Relaxed structures from a DFT study of C at the Σ27 (115)[1-10] symmetric tilt grain boundary in fcc Cu

They can include metastable forms and reference structures, such as a clean host or a free molecule. Learned potentials proposed many of the starting structures, and made any amorphous part.

A periodic cell (CCu216), relaxed in r2SCAN with the first 30 atoms held:
217
Lattice="7.5851 0 0 0 13.1378 0 0 0 24.9664" pbc="T T T"
Cu 0 7.559 0.283
Cu 2.528 7.559 0.283
Cu 5.057 7.559 0.283
Cu 1.264 2.945 0.716
Cu 3.793 2.945 0.716
Cu 6.321 2.945 0.716
Cu 1.264 5.498 1.005
Cu 3.793 5.498 1.005
Cu 6.321 5.498 1.005
Cu 0 10.713 0.956
Cu 2.528 10.713 0.956
Cu 5.057 10.713 0.956
Cu 1.264 12.79 1.396
Cu 3.793 12.79 1.396
Cu 6.321 12.79 1.396
Cu 1.264 6.221 23.57
Cu 3.793 6.221 23.57
Cu 6.321 6.221 23.57
Cu 0 4.144 24.01
Cu 2.528 4.144 24.01
Cu 5.057 4.144 24.01
Cu 1.264 12.067 23.961
Cu 3.793 12.067 23.961
Cu 6.321 12.067 23.961
Cu 1.264 9.514 24.25
Cu 3.793 9.514 24.25
Cu 6.321 9.514 24.25
Cu 0 0.99 24.683
Cu 2.528 0.99 24.683
Cu 5.057 0.99 24.683
Cu 1.262 8.721 2.038
Cu 3.791 8.72 2.037
Cu 6.32 8.722 2.038
Cu 0.002 1.592 2.286
Cu 2.532 1.592 2.284
Cu 5.059 1.592 2.284
Cu 2.527 4.088 2.627
Cu 5.055 4.089 2.627
Cu 7.583 4.089 2.627
Cu 2.521 6.678 2.994
Cu 5.054 6.679 2.994
Cu 7.581 6.682 2.995
Cu 1.263 10.976 3.089
Cu 3.792 10.976 3.09
Cu 6.322 10.977 3.089
Cu 1.265 0.136 3.812
Cu 3.794 0.137 3.813
Cu 6.322 0.136 3.812
Cu 1.262 2.548 4.228
Cu 3.79 2.546 4.229
Cu 6.316 2.548 4.228
Cu 7.58 9.15 4.181
Cu 2.522 9.15 4.177
Cu 5.054 9.151 4.177
Cu 1.258 4.978 4.591
Cu 3.786 4.976 4.593
Cu 6.315 4.979 4.591
Cu 1.253 7.335 5.222
Cu 3.782 7.333 5.205
Cu 6.311 7.336 5.221
Cu 2.523 11.642 5.159
Cu 5.056 11.642 5.159
Cu 7.582 11.64 5.16
Cu 2.519 0.922 5.806
Cu 5.053 0.921 5.806
Cu 7.579 0.917 5.805
Cu 2.519 3.301 6.233
Cu 5.045 3.3 6.234
Cu 7.574 3.291 6.236
Cu 1.256 9.882 6.248
Cu 3.784 9.887 6.233
Cu 6.311 9.881 6.248
Cu 2.517 5.681 6.656
Cu 5.042 5.68 6.655
Cu 7.571 5.671 6.653
Cu 1.255 12.405 7.232
Cu 3.783 12.412 7.23
Cu 6.313 12.407 7.234
Cu 2.53 8.101 7.277
Cu 5.026 8.101 7.276
Cu 7.569 8.099 7.279
Cu 1.25 1.616 7.877
Cu 3.779 1.624 7.873
Cu 6.307 1.617 7.877
Cu 1.249 4.045 8.241
Cu 6.301 4.043 8.243
Cu 3.776 4.052 8.239
Cu 2.522 10.616 8.303
Cu 5.036 10.619 8.304
Cu 7.571 10.626 8.312
Cu 6.261 6.448 8.64
Cu 1.286 6.452 8.639
Cu 3.774 6.459 8.661
Cu 1.297 8.807 9.36
Cu 3.773 8.766 9.378
Cu 6.249 8.805 9.358
Cu 2.515 13.055 9.467
Cu 5.039 13.055 9.469
Cu 7.57 13.069 9.474
Cu 2.511 2.49 9.85
Cu 5.038 2.49 9.85
C 7.566 7.406 9.824
Cu 7.567 2.514 9.853
Cu 2.523 4.971 10.197
Cu 5.016 4.969 10.198
Cu 7.564 5.004 10.201
Cu 3.775 11.016 10.445
Cu 1.248 11.027 10.451
Cu 6.304 11.026 10.451
Cu 3.772 6.924 11.108
Cu 1.313 6.9 11.17
Cu 6.232 6.898 11.169
Cu 1.249 1.075 11.478
Cu 3.776 1.073 11.479
Cu 6.304 1.079 11.48
Cu 2.527 9.035 11.532
Cu 5.015 9.033 11.532
Cu 7.562 8.994 11.511
Cu 1.239 3.635 11.768
Cu 3.768 3.615 11.776
Cu 6.299 3.636 11.769
Cu 2.513 12.152 12.215
Cu 5.038 12.154 12.214
Cu 7.568 12.157 12.211
Cu 2.52 5.563 12.809
Cu 5.026 5.562 12.808
Cu 7.566 5.572 12.817
Cu 1.232 10.192 13.2
Cu 3.769 10.206 13.228
Cu 6.305 10.192 13.2
Cu 2.501 2.451 13.458
Cu 5.035 2.452 13.457
Cu 7.562 2.455 13.454
Cu 1.252 7.64 13.529
Cu 6.3 7.641 13.527
Cu 3.777 7.652 13.491
Cu 1.243 0.369 13.881
Cu 3.773 0.368 13.884
Cu 6.303 0.369 13.881
Cu 1.246 4.432 14.565
Cu 3.774 4.425 14.569
Cu 6.301 4.433 14.566
Cu 2.496 11.564 14.775
Cu 5.038 11.562 14.777
Cu 7.559 11.562 14.774
Cu 2.514 9.067 15.131
Cu 5.038 9.067 15.131
Cu 7.569 9.066 15.129
Cu 2.521 6.476 15.507
Cu 5.039 6.475 15.508
Cu 7.572 6.475 15.512
Cu 1.243 2.173 15.586
Cu 3.771 2.168 15.588
Cu 6.299 2.173 15.586
Cu 1.237 13.019 16.307
Cu 3.766 13.015 16.307
Cu 6.295 13.019 16.308
Cu 2.512 3.994 16.692
Cu 5.043 3.993 16.693
Cu 7.571 3.995 16.691
Cu 1.246 10.611 16.726
Cu 3.775 10.613 16.726
Cu 6.304 10.611 16.726
Cu 1.255 8.176 17.095
Cu 3.782 8.177 17.098
Cu 6.309 8.175 17.094
Cu 2.509 1.514 17.663
Cu 5.037 1.515 17.662
Cu 7.566 1.517 17.661
Cu 1.258 5.815 17.725
Cu 3.786 5.814 17.729
Cu 6.312 5.814 17.725
Cu 2.51 12.243 18.306
Cu 5.04 12.244 18.306
Cu 7.568 12.243 18.307
Cu 3.782 3.278 18.748
Cu 2.518 9.86 18.73
Cu 5.047 9.86 18.73
Cu 7.575 9.858 18.729
Cu 1.253 3.276 18.751
Cu 6.311 3.277 18.75
Cu 2.524 7.474 19.156
Cu 5.054 7.475 19.156
Cu 7.582 7.474 19.155
Cu 1.249 0.764 19.741
Cu 3.779 0.761 19.741
Cu 6.307 0.763 19.741
Cu 2.526 5.058 19.802
Cu 5.055 5.057 19.802
Cu 7.584 5.058 19.801
Cu 1.256 11.543 20.369
Cu 3.784 11.543 20.368
Cu 6.312 11.543 20.369
Cu 1.261 9.109 20.733
Cu 3.789 9.109 20.732
Cu 6.318 9.108 20.732
Cu 2.523 2.566 20.808
Cu 5.049 2.566 20.807
Cu 7.578 2.566 20.809
Cu 3.798 6.698 21.149
Cu 6.326 6.697 21.15
Cu 1.269 6.698 21.15
Cu 1.264 4.404 21.878
Cu 3.792 4.404 21.878
Cu 6.321 4.403 21.879
Cu 2.521 0.106 21.967
Cu 5.049 0.106 21.969
Cu 7.578 0.106 21.971
Cu 2.526 10.655 22.334
Cu 5.054 10.654 22.334
Cu 7.582 10.655 22.334
Cu 0.004 8.159 22.679
Cu 2.533 8.159 22.679
Cu 5.06 8.158 22.679
Cu 1.262 2.149 22.938
Cu 3.79 2.15 22.939
Cu 6.317 2.149 22.938

A periodic cell (CCu216), relaxed in r2SCAN with the first 30 atoms held:
217
Lattice="7.5851 0 0 0 13.1378 0 0 0 24.9664" pbc="T T T"
Cu 0 7.559 0.283
Cu 2.528 7.559 0.283
Cu 5.057 7.559 0.283
Cu 1.264 2.945 0.716
Cu 3.793 2.945 0.716
Cu 6.321 2.945 0.716
Cu 1.264 5.498 1.005
Cu 3.793 5.498 1.005
Cu 6.321 5.498 1.005
Cu 0 10.713 0.956
Cu 2.528 10.713 0.956
Cu 5.057 10.713 0.956
Cu 1.264 12.79 1.396
Cu 3.793 12.79 1.396
Cu 6.321 12.79 1.396
Cu 1.264 6.221 23.57
Cu 3.793 6.221 23.57
Cu 6.321 6.221 23.57
Cu 0 4.144 24.01
Cu 2.528 4.144 24.01
Cu 5.057 4.144 24.01
Cu 1.264 12.067 23.961
Cu 3.793 12.067 23.961
Cu 6.321 12.067 23.961
Cu 1.264 9.514 24.25
Cu 3.793 9.514 24.25
Cu 6.321 9.514 24.25
Cu 0 0.99 24.683
Cu 2.528 0.99 24.683
Cu 5.057 0.99 24.683
Cu 1.262 8.715 2.034
Cu 3.79 8.718 2.031
Cu 6.318 8.719 2.031
Cu 0.003 1.588 2.284
Cu 2.53 1.588 2.284
Cu 5.059 1.588 2.286
Cu 2.525 4.087 2.63
Cu 5.054 4.087 2.63
Cu 7.583 4.087 2.629
Cu 2.522 6.679 3.005
Cu 5.05 6.681 3.003
Cu 7.577 6.679 3.003
Cu 1.262 10.965 3.083
Cu 3.79 10.968 3.083
Cu 6.318 10.968 3.084
Cu 1.264 0.122 3.812
Cu 3.792 0.125 3.811
Cu 6.322 0.125 3.811
Cu 1.261 2.536 4.226
Cu 3.788 2.538 4.226
Cu 6.318 2.538 4.226
Cu 2.524 9.136 4.169
Cu 5.049 9.138 4.169
Cu 7.576 9.137 4.17
Cu 1.256 4.975 4.594
Cu 3.786 4.977 4.594
Cu 6.312 4.978 4.593
Cu 1.251 7.334 5.236
Cu 3.781 7.337 5.239
Cu 6.306 7.337 5.238
Cu 2.526 11.614 5.152
Cu 5.052 11.617 5.155
Cu 7.578 11.613 5.151
Cu 2.523 0.894 5.804
Cu 5.049 0.892 5.8
Cu 7.575 0.894 5.803
Cu 2.519 3.285 6.223
Cu 5.046 3.277 6.228
Cu 7.573 3.286 6.223
Cu 1.252 9.847 6.235
Cu 3.784 9.853 6.245
Cu 6.306 9.851 6.244
Cu 2.515 5.669 6.655
Cu 5.04 5.669 6.659
Cu 7.565 5.67 6.655
Cu 1.252 12.35 7.21
Cu 3.783 12.359 7.235
Cu 6.31 12.36 7.235
Cu 2.51 8.082 7.321
Cu 5.038 8.087 7.329
Cu 7.565 8.081 7.321
Cu 1.249 1.602 7.846
Cu 3.778 1.591 7.863
Cu 6.306 1.592 7.863
Cu 1.245 4.026 8.222
Cu 3.775 4.029 8.225
Cu 6.301 4.031 8.225
Cu 2.513 10.539 8.311
Cu 7.566 10.537 8.314
Cu 5.04 10.565 8.336
Cu 1.241 6.421 8.648
Cu 3.769 6.441 8.66
Cu 6.299 6.443 8.66
Cu 1.24 8.676 9.412
Cu 3.767 8.723 9.422
Cu 6.299 8.723 9.422
Cu 2.542 13.033 9.407
Cu 7.54 13.035 9.409
Cu 5.042 13.02 9.479
Cu 2.513 2.508 9.831
Cu 5.038 2.48 9.827
Cu 7.563 2.508 9.83
Cu 2.506 4.979 10.17
Cu 5.032 4.969 10.172
Cu 7.555 4.98 10.17
Cu 1.246 10.816 10.492
Cu 6.285 10.95 10.495
Cu 3.794 10.953 10.493
C 1.248 12.696 10.836
Cu 1.241 6.863 11.108
Cu 3.777 6.877 11.101
Cu 6.289 6.878 11.101
Cu 3.802 1.129 11.501
Cu 6.282 1.125 11.501
Cu 1.25 1.293 11.625
Cu 2.509 8.918 11.576
Cu 5.033 8.95 11.566
Cu 7.558 8.917 11.577
Cu 3.763 3.64 11.753
Cu 6.298 3.638 11.754
Cu 1.238 3.71 11.783
Cu 2.525 12.183 12.244
Cu 5.039 12.189 12.23
Cu 7.553 12.184 12.248
Cu 2.517 5.586 12.809
Cu 5.035 5.561 12.793
Cu 7.552 5.587 12.809
Cu 1.238 10.18 13.22
Cu 3.767 10.211 13.2
Cu 6.296 10.211 13.2
Cu 2.506 2.549 13.504
Cu 5.031 2.522 13.483
Cu 7.558 2.547 13.504
Cu 1.247 7.633 13.527
Cu 3.781 7.642 13.517
Cu 6.297 7.644 13.517
Cu 1.245 0.436 13.945
Cu 3.772 0.426 13.896
Cu 6.301 0.426 13.898
Cu 1.244 4.509 14.604
Cu 3.776 4.497 14.603
Cu 6.297 4.496 14.603
Cu 2.506 11.589 14.768
Cu 5.031 11.595 14.763
Cu 7.556 11.59 14.769
Cu 2.513 9.086 15.129
Cu 5.039 9.093 15.128
Cu 7.564 9.086 15.128
Cu 2.516 6.522 15.535
Cu 5.042 6.524 15.536
Cu 7.566 6.523 15.535
Cu 1.241 2.222 15.622
Cu 3.771 2.212 15.609
Cu 6.295 2.212 15.61
Cu 1.237 13.042 16.32
Cu 3.767 13.045 16.309
Cu 6.292 13.046 16.309
Cu 2.515 4.027 16.718
Cu 5.041 4.024 16.721
Cu 7.566 4.027 16.719
Cu 1.245 10.637 16.718
Cu 3.776 10.64 16.725
Cu 6.3 10.64 16.726
Cu 1.252 8.21 17.106
Cu 3.78 8.212 17.107
Cu 6.309 8.213 17.107
Cu 2.51 1.533 17.677
Cu 5.036 1.535 17.677
Cu 7.562 1.533 17.677
Cu 1.255 5.848 17.736
Cu 3.784 5.848 17.739
Cu 6.311 5.848 17.739
Cu 2.512 12.261 18.309
Cu 5.038 12.265 18.31
Cu 7.564 12.261 18.309
Cu 2.517 9.882 18.732
Cu 5.046 9.884 18.737
Cu 7.575 9.881 18.731
Cu 1.253 3.292 18.762
Cu 3.781 3.293 18.766
Cu 6.309 3.292 18.766
Cu 2.524 7.497 19.165
Cu 5.053 7.5 19.162
Cu 7.582 7.497 19.165
Cu 1.25 0.773 19.749
Cu 3.778 0.773 19.752
Cu 6.306 0.773 19.752
Cu 2.524 5.076 19.803
Cu 5.054 5.076 19.805
Cu 7.583 5.075 19.803
Cu 1.254 11.554 20.372
Cu 3.782 11.556 20.374
Cu 6.311 11.555 20.373
Cu 1.261 9.12 20.736
Cu 3.788 9.121 20.736
Cu 6.319 9.12 20.736
Cu 2.522 2.575 20.815
Cu 5.05 2.574 20.816
Cu 7.578 2.575 20.815
Cu 1.269 6.709 21.152
Cu 3.798 6.709 21.152
Cu 6.325 6.708 21.152
Cu 1.263 4.412 21.879
Cu 3.791 4.412 21.878
Cu 6.319 4.412 21.878
Cu 2.521 0.112 21.976
Cu 5.049 0.113 21.977
Cu 7.578 0.112 21.975
Cu 2.525 10.659 22.337
Cu 5.053 10.658 22.335
Cu 7.582 10.658 22.337
Cu 0.003 8.162 22.68
Cu 2.533 8.162 22.681
Cu 5.061 8.162 22.68
Cu 1.261 2.155 22.941
Cu 3.789 2.155 22.943
Cu 6.319 2.155 22.942

A periodic cell (CCu216), relaxed in r2SCAN with the first 30 atoms held:
217
Lattice="7.5851 0 0 0 13.1378 0 0 0 24.9664" pbc="T T T"
Cu 0 7.559 0.283
Cu 2.528 7.559 0.283
Cu 5.057 7.559 0.283
Cu 1.264 2.945 0.716
Cu 3.793 2.945 0.716
Cu 6.321 2.945 0.716
Cu 1.264 5.498 1.005
Cu 3.793 5.498 1.005
Cu 6.321 5.498 1.005
Cu 0 10.713 0.956
Cu 2.528 10.713 0.956
Cu 5.057 10.713 0.956
Cu 1.264 12.79 1.396
Cu 3.793 12.79 1.396
Cu 6.321 12.79 1.396
Cu 1.264 6.221 23.57
Cu 3.793 6.221 23.57
Cu 6.321 6.221 23.57
Cu 0 4.144 24.01
Cu 2.528 4.144 24.01
Cu 5.057 4.144 24.01
Cu 1.264 12.067 23.961
Cu 3.793 12.067 23.961
Cu 6.321 12.067 23.961
Cu 1.264 9.514 24.25
Cu 3.793 9.514 24.25
Cu 6.321 9.514 24.25
Cu 0 0.99 24.683
Cu 2.528 0.99 24.683
Cu 5.057 0.99 24.683
Cu 1.262 8.718 2.037
Cu 3.79 8.718 2.035
Cu 6.318 8.719 2.034
Cu 0.004 1.589 2.286
Cu 2.531 1.59 2.285
Cu 5.06 1.59 2.281
Cu 2.526 4.091 2.632
Cu 5.054 4.093 2.629
Cu 7.583 4.09 2.632
Cu 2.522 6.682 3.005
Cu 5.05 6.684 3.006
Cu 7.577 6.683 3.005
Cu 1.262 10.969 3.084
Cu 3.79 10.969 3.083
Cu 6.319 10.969 3.083
Cu 1.267 0.124 3.809
Cu 3.798 0.126 3.807
Cu 6.32 0.126 3.807
Cu 1.262 2.543 4.225
Cu 3.794 2.542 4.222
Cu 6.315 2.542 4.222
Cu 2.523 9.145 4.177
Cu 5.05 9.142 4.176
Cu 7.577 9.145 4.178
Cu 1.256 4.986 4.595
Cu 3.785 4.982 4.596
Cu 6.312 4.982 4.597
Cu 1.251 7.345 5.242
Cu 3.779 7.342 5.243
Cu 6.308 7.342 5.243
Cu 2.527 11.62 5.154
Cu 5.052 11.617 5.151
Cu 7.579 11.619 5.154
Cu 2.532 0.899 5.79
Cu 5.051 0.896 5.806
Cu 7.573 0.9 5.79
Cu 2.524 3.297 6.218
Cu 5.046 3.289 6.228
Cu 7.571 3.297 6.219
Cu 1.254 9.861 6.255
Cu 3.784 9.862 6.254
Cu 6.308 9.863 6.255
Cu 2.513 5.679 6.663
Cu 5.041 5.679 6.664
Cu 7.571 5.681 6.662
Cu 1.256 12.352 7.213
Cu 3.789 12.358 7.234
Cu 6.305 12.356 7.233
Cu 2.513 8.09 7.331
Cu 5.039 8.096 7.332
Cu 7.567 8.093 7.331
Cu 1.254 1.639 7.79
Cu 3.805 1.591 7.868
Cu 6.288 1.591 7.864
Cu 3.78 4.039 8.232
Cu 6.301 4.041 8.229
Cu 1.248 4.066 8.223
Cu 2.515 10.554 8.341
Cu 5.041 10.57 8.349
Cu 7.568 10.555 8.341
Cu 1.244 6.446 8.668
Cu 3.776 6.443 8.665
Cu 6.298 6.444 8.665
Cu 1.244 8.714 9.421
Cu 3.776 8.718 9.424
Cu 6.298 8.72 9.424
Cu 2.567 12.882 9.511
Cu 7.52 12.884 9.505
Cu 5.043 12.996 9.506
C 1.252 1.139 9.668
Cu 2.563 2.545 9.869
Cu 5.043 2.502 9.855
Cu 7.519 2.54 9.867
Cu 2.513 4.995 10.194
Cu 5.034 4.976 10.189
Cu 7.557 4.993 10.195
Cu 1.247 10.902 10.531
Cu 3.782 10.928 10.517
Cu 6.3 10.931 10.515
Cu 1.244 6.891 11.108
Cu 3.78 6.897 11.108
Cu 6.296 6.899 11.107
Cu 3.8 1.107 11.522
Cu 6.283 1.106 11.523
Cu 1.249 1.142 11.614
Cu 2.51 8.945 11.576
Cu 7.564 8.947 11.576
Cu 5.037 8.959 11.572
Cu 1.241 3.695 11.818
Cu 3.772 3.663 11.797
Cu 6.296 3.66 11.796
Cu 2.515 12.166 12.234
Cu 5.04 12.178 12.215
Cu 7.567 12.166 12.234
Cu 2.513 5.602 12.809
Cu 5.038 5.599 12.807
Cu 7.561 5.6 12.81
Cu 1.243 10.205 13.209
Cu 3.772 10.21 13.208
Cu 6.299 10.212 13.206
Cu 2.508 2.47 13.486
Cu 5.035 2.469 13.477
Cu 7.561 2.471 13.487
Cu 1.247 7.649 13.523
Cu 3.775 7.65 13.521
Cu 6.307 7.651 13.52
Cu 1.248 0.377 13.929
Cu 3.776 0.381 13.902
Cu 6.305 0.381 13.902
Cu 6.301 4.449 14.563
Cu 1.246 4.453 14.562
Cu 3.776 4.451 14.562
Cu 2.506 11.566 14.786
Cu 5.035 11.569 14.781
Cu 7.563 11.567 14.786
Cu 2.513 9.077 15.133
Cu 5.041 9.076 15.131
Cu 7.569 9.077 15.133
Cu 2.517 6.488 15.516
Cu 5.044 6.491 15.514
Cu 7.572 6.486 15.517
Cu 1.243 2.189 15.612
Cu 3.773 2.188 15.607
Cu 6.297 2.187 15.608
Cu 1.24 13.022 16.33
Cu 3.768 13.026 16.317
Cu 6.296 13.026 16.317
Cu 2.515 4.015 16.69
Cu 5.042 4.016 16.691
Cu 7.57 4.015 16.69
Cu 1.248 10.617 16.734
Cu 3.778 10.619 16.734
Cu 6.304 10.62 16.733
Cu 1.254 8.184 17.099
Cu 3.783 8.187 17.1
Cu 6.311 8.187 17.101
Cu 2.512 1.522 17.674
Cu 5.039 1.522 17.677
Cu 7.566 1.522 17.675
Cu 1.258 5.825 17.734
Cu 3.786 5.828 17.732
Cu 6.315 5.828 17.733
Cu 2.513 12.247 18.319
Cu 7.566 12.247 18.319
Cu 5.04 12.25 18.315
Cu 1.255 3.29 18.746
Cu 3.783 3.291 18.747
Cu 6.311 3.292 18.746
Cu 2.519 9.864 18.735
Cu 5.049 9.867 18.736
Cu 7.577 9.865 18.735
Cu 2.526 7.482 19.16
Cu 5.054 7.483 19.161
Cu 7.584 7.482 19.16
Cu 1.251 0.766 19.748
Cu 3.779 0.767 19.751
Cu 6.308 0.767 19.751
Cu 2.528 5.065 19.805
Cu 5.055 5.066 19.804
Cu 7.584 5.065 19.805
Cu 1.255 11.546 20.378
Cu 3.784 11.546 20.378
Cu 6.311 11.546 20.378
Cu 1.262 9.112 20.736
Cu 3.79 9.112 20.736
Cu 6.319 9.112 20.736
Cu 2.522 2.574 20.806
Cu 5.051 2.575 20.805
Cu 7.579 2.574 20.805
Cu 1.27 6.702 21.152
Cu 3.798 6.702 21.152
Cu 6.327 6.702 21.152
Cu 1.263 4.408 21.879
Cu 3.792 4.408 21.88
Cu 6.321 4.408 21.879
Cu 2.522 0.109 21.975
Cu 5.05 0.11 21.972
Cu 7.578 0.109 21.974
Cu 2.526 10.654 22.339
Cu 5.054 10.653 22.339
Cu 7.582 10.654 22.338
Cu 0.004 8.159 22.681
Cu 2.533 8.159 22.681
Cu 5.061 8.159 22.681
Cu 1.262 2.152 22.937
Cu 3.79 2.152 22.937
Cu 6.319 2.153 22.937

A periodic cell (CCu216), relaxed in r2SCAN with the first 30 atoms held:
217
Lattice="7.5851 0 0 0 13.1378 0 0 0 24.9664" pbc="T T T"
Cu 0 7.559 0.283
Cu 2.528 7.559 0.283
Cu 5.057 7.559 0.283
Cu 1.264 2.945 0.716
Cu 3.793 2.945 0.716
Cu 6.321 2.945 0.716
Cu 1.264 5.498 1.005
Cu 3.793 5.498 1.005
Cu 6.321 5.498 1.005
Cu 0 10.713 0.956
Cu 2.528 10.713 0.956
Cu 5.057 10.713 0.956
Cu 1.264 12.79 1.396
Cu 3.793 12.79 1.396
Cu 6.321 12.79 1.396
Cu 1.264 6.221 23.57
Cu 3.793 6.221 23.57
Cu 6.321 6.221 23.57
Cu 0 4.144 24.01
Cu 2.528 4.144 24.01
Cu 5.057 4.144 24.01
Cu 1.264 12.067 23.961
Cu 3.793 12.067 23.961
Cu 6.321 12.067 23.961
Cu 1.264 9.514 24.25
Cu 3.793 9.514 24.25
Cu 6.321 9.514 24.25
Cu 0 0.99 24.683
Cu 2.528 0.99 24.683
Cu 5.057 0.99 24.683
Cu 1.262 8.717 2.025
Cu 3.791 8.715 2.029
Cu 6.319 8.715 2.029
Cu 0.004 1.588 2.288
Cu 2.531 1.588 2.287
Cu 5.06 1.592 2.284
Cu 2.528 4.089 2.63
Cu 5.055 4.091 2.63
Cu 7.581 4.09 2.63
Cu 2.522 6.68 3.008
Cu 5.05 6.676 3.003
Cu 7.578 6.68 3.009
Cu 1.262 10.964 3.083
Cu 3.794 10.965 3.08
Cu 6.316 10.966 3.08
Cu 1.266 0.122 3.817
Cu 3.8 0.125 3.81
Cu 6.317 0.126 3.809
Cu 1.262 2.545 4.224
Cu 3.792 2.539 4.227
Cu 6.316 2.541 4.227
Cu 2.525 9.127 4.159
Cu 5.051 9.133 4.166
Cu 7.576 9.128 4.159
Cu 1.256 4.979 4.6
Cu 3.784 4.976 4.6
Cu 6.314 4.977 4.601
Cu 2.537 11.608 5.14
Cu 7.572 11.61 5.139
Cu 3.783 7.335 5.246
Cu 6.305 7.335 5.246
Cu 5.055 11.614 5.157
Cu 1.251 7.337 5.251
Cu 2.534 0.905 5.794
Cu 5.052 0.896 5.814
Cu 7.571 0.905 5.794
Cu 2.519 3.279 6.232
Cu 5.046 3.285 6.23
Cu 7.575 3.282 6.232
Cu 1.255 9.825 6.207
Cu 3.787 9.84 6.238
Cu 6.308 9.841 6.239
Cu 2.515 5.664 6.665
Cu 5.041 5.671 6.669
Cu 7.567 5.668 6.665
Cu 1.256 12.382 7.145
Cu 3.807 12.359 7.242
Cu 6.294 12.36 7.242
Cu 2.516 8.08 7.338
Cu 5.041 8.084 7.344
Cu 7.565 8.081 7.341
Cu 1.253 1.611 7.862
Cu 3.784 1.583 7.881
Cu 6.309 1.585 7.88
Cu 1.248 4.026 8.235
Cu 3.777 4.019 8.233
Cu 6.305 4.021 8.232
Cu 2.542 10.511 8.312
Cu 5.044 10.537 8.344
Cu 7.546 10.508 8.316
Cu 1.243 6.425 8.663
Cu 3.772 6.428 8.669
Cu 6.299 6.43 8.669
C 1.252 11.814 8.985
Cu 3.777 8.701 9.445
Cu 6.301 8.701 9.447
Cu 1.247 8.673 9.453
Cu 5.046 13.018 9.532
Cu 2.56 13.097 9.616
Cu 7.53 13.095 9.62
Cu 5.041 2.472 9.843
Cu 2.516 2.497 9.851
Cu 7.569 2.497 9.852
Cu 2.508 4.965 10.18
Cu 5.036 4.956 10.176
Cu 7.561 4.969 10.181
Cu 3.795 10.932 10.534
Cu 6.287 10.932 10.534
Cu 1.249 10.84 10.643
Cu 1.247 6.856 11.117
Cu 3.779 6.862 11.109
Cu 6.296 6.863 11.111
Cu 3.784 1.142 11.531
Cu 6.304 1.142 11.532
Cu 1.252 1.166 11.564
Cu 2.518 8.892 11.615
Cu 5.037 8.926 11.59
Cu 7.558 8.891 11.615
Cu 3.773 3.647 11.772
Cu 6.295 3.647 11.772
Cu 1.241 3.66 11.775
Cu 2.52 12.214 12.243
Cu 5.042 12.212 12.215
Cu 7.562 12.215 12.244
Cu 2.514 5.564 12.808
Cu 5.037 5.567 12.81
Cu 7.562 5.564 12.806
Cu 1.245 10.218 13.192
Cu 3.774 10.225 13.192
Cu 6.3 10.224 13.191
Cu 2.505 2.519 13.496
Cu 5.034 2.511 13.491
Cu 7.564 2.517 13.496
Cu 1.248 7.612 13.544
Cu 3.778 7.626 13.534
Cu 6.304 7.627 13.533
Cu 1.247 0.418 13.92
Cu 3.777 0.418 13.907
Cu 6.301 0.418 13.907
Cu 1.246 4.486 14.602
Cu 3.775 4.48 14.6
Cu 6.303 4.479 14.599
Cu 2.506 11.587 14.771
Cu 5.035 11.59 14.766
Cu 7.564 11.587 14.77
Cu 2.513 9.089 15.119
Cu 5.043 9.093 15.117
Cu 7.57 9.089 15.12
Cu 2.519 6.507 15.541
Cu 5.044 6.509 15.535
Cu 7.57 6.509 15.542
Cu 1.244 2.209 15.62
Cu 3.772 2.206 15.614
Cu 6.301 2.207 15.615
Cu 1.241 13.038 16.319
Cu 3.768 13.04 16.313
Cu 6.298 13.04 16.313
Cu 2.516 4.022 16.72
Cu 5.043 4.02 16.717
Cu 7.571 4.023 16.719
Cu 1.248 10.633 16.722
Cu 3.778 10.635 16.722
Cu 6.304 10.635 16.721
Cu 1.255 8.203 17.099
Cu 3.784 8.207 17.099
Cu 6.31 8.207 17.1
Cu 2.512 1.529 17.679
Cu 5.04 1.529 17.678
Cu 7.567 1.529 17.68
Cu 1.259 5.842 17.741
Cu 3.789 5.841 17.741
Cu 6.314 5.842 17.74
Cu 2.513 12.257 18.312
Cu 5.04 12.258 18.308
Cu 7.567 12.257 18.312
Cu 2.519 9.877 18.729
Cu 5.049 9.878 18.732
Cu 7.576 9.876 18.729
Cu 1.255 3.29 18.764
Cu 3.784 3.288 18.765
Cu 6.311 3.289 18.764
Cu 2.528 7.494 19.16
Cu 5.056 7.495 19.163
Cu 7.584 7.494 19.161
Cu 1.251 0.771 19.751
Cu 3.78 0.77 19.752
Cu 6.307 0.77 19.753
Cu 2.528 5.072 19.805
Cu 5.056 5.072 19.805
Cu 7.584 5.072 19.805
Cu 1.256 11.552 20.374
Cu 3.785 11.551 20.373
Cu 6.312 11.551 20.373
Cu 1.264 9.117 20.734
Cu 3.791 9.118 20.734
Cu 6.321 9.118 20.735
Cu 2.523 2.573 20.815
Cu 5.051 2.572 20.817
Cu 7.579 2.573 20.815
Cu 1.271 6.707 21.151
Cu 3.798 6.707 21.151
Cu 6.327 6.707 21.152
Cu 1.265 4.411 21.879
Cu 3.793 4.411 21.879
Cu 6.321 4.411 21.879
Cu 2.523 0.111 21.975
Cu 5.051 0.11 21.977
Cu 7.579 0.111 21.974
Cu 2.526 10.657 22.336
Cu 5.055 10.656 22.338
Cu 7.583 10.657 22.336
Cu 0.005 8.161 22.68
Cu 2.532 8.161 22.681
Cu 5.061 8.161 22.68
Cu 1.262 2.153 22.94
Cu 3.79 2.155 22.942
Cu 6.319 2.154 22.943
